Relaxed structures: P63/mmc NiSb(0001) on P-3m1 La2O3(0001)

1 cell of NiSb(0001) on 1 of La2O3(0001), with [2-1-10] along [11-20]; the film is strained by +0.2% and +0.2% in the plane and −0.1% along its normal. The learned potential PET-MAD placed the film on the substrate, for up to three pairs of terminations. DFT then relaxed up to 6 Å on each side of the interface, with the rest of the substrate held and the rest of the film rigid, and the same atoms of each slab alone.

The strained slab of P63/mmc NiSb(0001) alone (5 Ni and 5 Sb atoms), relaxed in r2SCAN+rVV10:
10
Lattice="3.9241 0 0 -1.9621 3.3984 0 0 0 25.6" pbc="T T F"
Ni 1.948 1.169 7.173
Sb -0.013 2.301 8.116
Ni 1.974 1.154 9.631
Sb 0.01 0.022 10.819
Ni 1.965 1.158 12.119
Sb 0.003 2.291 13.393
Ni 1.966 1.158 14.633
Sb 0.006 0.026 15.981
Ni 1.967 1.157 17.167
Sb 0.003 2.289 18.378
